Relaxed structures: Fm-3m Mg2Si(111) on P-3m1 MgBe2N2(0001)

3 cells of Mg2Si(111) on 7 of MgBe2N2(0001), with [1-21] along [5-4-10]; the film is strained by +0.4% and +0.4% in the plane and +0.0% along its normal. The learned potential PET-MAD placed the film on the substrate, for up to three pairs of terminations. DFT then relaxed up to 6 Å on each side of the interface, with the rest of the substrate held and the rest of the film rigid, and the same atoms of each slab alone.

The interface (56 Be, 70 Mg, 56 N and 21 Si atoms), relaxed in r2SCAN+rVV10:
203
Lattice="-1.4686 7.6311 0 -5.8744 -5.0874 0 0 0 57.6" pbc="T T F"
Be -5.872 -1.695 6.688
Be -2.935 -1.695 6.688
Be -4.403 0.849 6.688
Be -1.466 0.849 6.688
Be -5.872 3.392 6.688
Be -2.935 3.392 6.688
Be -1.466 5.936 6.688
N -5.872 -3.391 7.035
N -4.404 -0.847 7.035
N -1.466 -0.847 7.035
N -5.872 1.697 7.035
N -2.935 1.696 7.035
N -4.404 4.24 7.035
N -1.466 4.24 7.035
Mg -4.4 -2.542 8.482
Mg -5.869 0.002 8.482
Mg -2.932 0.002 8.482
Mg -7.338 2.545 8.482
Mg -4.4 2.545 8.482
Mg -1.463 2.545 8.482
Mg -2.932 5.089 8.482
N -5.87 -1.695 9.884
N -2.933 -1.695 9.884
N -4.402 0.849 9.884
N -1.465 0.849 9.884
N -5.87 3.393 9.884
N -2.933 3.393 9.884
N -1.465 5.936 9.884
Be -5.872 -3.39 10.356
Be -4.403 -0.846 10.356
Be -1.466 -0.846 10.356
Be -5.872 1.697 10.356
Be -2.934 1.697 10.356
Be -4.403 4.241 10.356
Be -1.466 4.241 10.356
Be -5.874 -1.696 11.647
Be -2.937 -1.696 11.647
Be -4.406 0.848 11.647
Be -1.469 0.848 11.647
Be -5.874 3.392 11.647
Be -2.937 3.392 11.647
Be -1.469 5.935 11.647
N -5.874 -3.392 12.126
N -4.406 -0.848 12.126
N -1.469 -0.848 12.126
N -5.874 1.696 12.126
N -2.937 1.696 12.126
N -4.406 4.239 12.126
N -1.469 4.239 12.126
Mg -4.406 -2.544 13.523
Mg -5.874 0 13.523
Mg -2.937 0 13.523
Mg 0 0 13.523
Mg -4.406 2.544 13.523
Mg -1.469 2.544 13.523
Mg -2.937 5.087 13.523
N -5.874 -1.696 14.92
N -2.937 -1.696 14.92
N -4.406 0.848 14.92
N -1.469 0.848 14.92
N -5.874 3.392 14.92
N -2.937 3.392 14.92
N -1.469 5.935 14.92
Be -5.874 -3.392 15.399
Be -4.406 -0.848 15.399
Be -1.469 -0.848 15.399
Be -5.874 1.696 15.399
Be -2.937 1.696 15.399
Be -4.406 4.239 15.399
Be -1.469 4.239 15.399
Be -5.874 -1.696 16.7
Be -2.937 -1.696 16.7
Be -4.406 0.848 16.7
Be -1.469 0.848 16.7
Be -5.874 3.392 16.7
Be -2.937 3.392 16.7
Be -1.469 5.935 16.7
N -5.874 -3.392 17.18
N -4.406 -0.848 17.18
N -1.469 -0.848 17.18
N -5.874 1.696 17.18
N -2.937 1.696 17.18
N -4.406 4.239 17.18
N -1.469 4.239 17.18
Mg -4.406 -2.544 18.576
Mg -5.874 0 18.576
Mg -2.937 0 18.576
Mg 0 0 18.576
Mg -4.406 2.544 18.576
Mg -1.469 2.544 18.576
Mg -2.937 5.087 18.576
N -5.874 -1.696 19.973
N -2.937 -1.696 19.973
N -4.406 0.848 19.973
N -1.469 0.848 19.973
N -5.874 3.392 19.973
N -2.937 3.392 19.973
N -1.469 5.935 19.973
Be -5.874 -3.392 20.453
Be -4.406 -0.848 20.453
Be -1.469 -0.848 20.453
Be -5.874 1.696 20.453
Be -2.937 1.696 20.453
Be -4.406 4.239 20.453
Be -1.469 4.239 20.453
Be -5.864 -1.708 21.744
Be -4.406 0.848 21.737
Be -1.463 0.863 21.744
Be -5.89 3.389 21.744
Be -2.924 -1.709 21.757
Be -2.933 3.409 21.757
Be -1.486 5.93 21.757
N -5.874 -3.392 22.204
N -4.395 -0.854 22.214
N -1.471 -0.855 22.244
N -5.885 1.69 22.214
N -2.937 1.708 22.214
N -4.398 4.241 22.245
N -1.474 4.245 22.244
Mg -4.389 -2.569 23.63
Mg -5.882 -0.016 23.579
Mg -2.919 0.002 23.579
Mg -0.03 -0.001 23.63
Mg -4.416 2.558 23.58
Mg -1.455 2.57 23.63
Mg -2.937 5.087 23.805
N -4.406 0.848 24.942
N -5.855 -1.699 24.969
N -1.475 0.867 24.968
N -5.887 3.377 24.969
N -2.995 -1.698 25.26
Be -4.468 -0.801 25.334
Be -2.947 1.618 25.336
Be -5.803 1.726 25.334
N -2.906 3.343 25.262
N -1.442 5.986 25.259
Be -5.874 -3.392 25.377
Be -1.546 -0.734 25.635
Be -4.465 4.116 25.637
Be -1.331 4.252 25.637
Mg -3.702 -1.729 27.554
Mg -6.993 1.534 27.556
Mg -2.525 2.754 27.552
Si -6.33 -0.888 28.337
Si -1.938 0.058 28.336
Si -4.953 3.388 28.338
Mg -4.406 0.853 29.23
Mg -5.876 -3.386 29.286
Mg -2.938 5.092 29.417
Mg -6.36 -0.851 31.106
Mg -1.955 0.014 31.106
Mg -4.907 3.397 31.107
Si -5.876 -3.386 32.037
Si -4.407 0.853 31.999
Si -2.939 5.093 32.066
Mg -3.918 -1.69 32.942
Mg -6.855 1.701 32.942
Mg -2.449 2.549 32.942
Mg -5.876 -3.386 34.766
Mg -4.407 0.853 34.766
Mg -2.939 5.093 34.766
Si -3.918 -1.69 35.678
Si -6.855 1.701 35.678
Si -2.449 2.549 35.678
Mg -6.365 -0.843 36.59
Mg -1.96 0.005 36.59
Mg -4.897 3.397 36.59
Mg -3.918 -1.69 38.415
Mg -6.855 1.701 38.415
Mg -2.449 2.549 38.415
Si -6.365 -0.843 39.327
Si -1.96 0.005 39.327
Si -4.897 3.397 39.327
Mg -5.876 -3.386 40.239
Mg -4.407 0.853 40.239
Mg -2.939 5.093 40.239
Mg -6.365 -0.843 42.063
Mg -1.96 0.005 42.063
Mg -4.897 3.397 42.063
Si -5.876 -3.386 42.976
Si -4.407 0.853 42.976
Si -2.939 5.093 42.976
Mg -3.918 -1.69 43.888
Mg -6.855 1.701 43.888
Mg -2.449 2.549 43.888
Mg -5.876 -3.386 45.712
Mg -4.407 0.853 45.712
Mg -2.939 5.093 45.712
Si -3.918 -1.691 46.605
Si -6.855 1.701 46.605
Si -2.45 2.549 46.605
Mg -6.366 -0.843 47.536
Mg -1.96 0.005 47.536
Mg -4.897 3.396 47.536
Mg -3.918 -1.692 49.315
Mg -6.855 1.7 49.315
Mg -2.449 2.548 49.315
Si -6.365 -0.842 50.302
Si -1.959 0.006 50.302
Si -4.896 3.398 50.302
Mg -5.877 -3.385 50.973
Mg -4.409 0.855 50.973
Mg -2.94 5.094 50.973

The strained slab of Fm-3m Mg2Si(111) alone (42 Mg and 21 Si atoms), relaxed in r2SCAN+rVV10:
63
Lattice="-1.4686 7.6311 0 -5.8744 -5.0874 0 0 0 38.4" pbc="T T F"
Mg -3.921 -1.688 7.534
Mg -6.858 1.703 7.535
Mg -2.452 2.551 7.535
Si -6.368 -0.84 8.208
Si -1.963 0.008 8.208
Si -4.9 3.399 8.208
Mg -5.879 -3.384 9.189
Mg -4.41 0.855 9.189
Mg -2.942 5.095 9.189
Mg -6.368 -0.84 10.986
Mg -1.962 0.008 10.986
Mg -4.899 3.399 10.986
Si -5.878 -3.384 11.91
Si -4.41 0.855 11.91
Si -2.941 5.095 11.91
Mg -3.92 -1.688 12.819
Mg -6.857 1.703 12.819
Mg -2.452 2.551 12.819
Mg -5.878 -3.384 14.644
Mg -4.41 0.855 14.644
Mg -2.941 5.095 14.644
Si -3.92 -1.688 15.556
Si -6.857 1.703 15.556
Si -2.452 2.551 15.556
Mg -6.368 -0.841 16.468
Mg -1.962 0.007 16.468
Mg -4.899 3.399 16.468
Mg -3.92 -1.688 18.292
Mg -6.857 1.703 18.292
Mg -2.452 2.551 18.292
Si -6.368 -0.841 19.205
Si -1.962 0.007 19.205
Si -4.899 3.399 19.205
Mg -5.878 -3.384 20.117
Mg -4.41 0.855 20.117
Mg -2.941 5.095 20.117
Mg -6.368 -0.841 21.941
Mg -1.962 0.007 21.941
Mg -4.899 3.399 21.941
Si -5.878 -3.384 22.853
Si -4.41 0.855 22.853
Si -2.941 5.095 22.853
Mg -3.92 -1.688 23.765
Mg -6.857 1.703 23.765
Mg -2.452 2.551 23.765
Mg -5.878 -3.384 25.59
Mg -4.41 0.855 25.59
Mg -2.941 5.095 25.59
Si -3.921 -1.689 26.482
Si -6.858 1.703 26.482
Si -2.452 2.551 26.482
Mg -6.368 -0.841 27.413
Mg -1.962 0.007 27.413
Mg -4.9 3.398 27.413
Mg -3.92 -1.69 29.192
Mg -6.858 1.702 29.192
Mg -2.452 2.55 29.192
Si -6.367 -0.84 30.18
Si -1.961 0.008 30.18
Si -4.899 3.4 30.18
Mg -5.88 -3.383 30.85
Mg -4.411 0.857 30.85
Mg -2.942 5.096 30.85
